Relaxed crystal structures

AgSbO3 (C2/m), relaxed in r2SCAN:
{"group": "C2/m", "cell": {"a": 5.392, "b": 9.2, "c": 6.249, "beta": 114.17}, "sites": [["Ag", "4i", 0.2123, 0, 0.4087], ["Sb", "4g", 0, 0.3304, 0], ["O", "4i", 0.2931, 0, 0.8045], ["O", "8j", 0.2157, 0.3104, 0.8068]]}
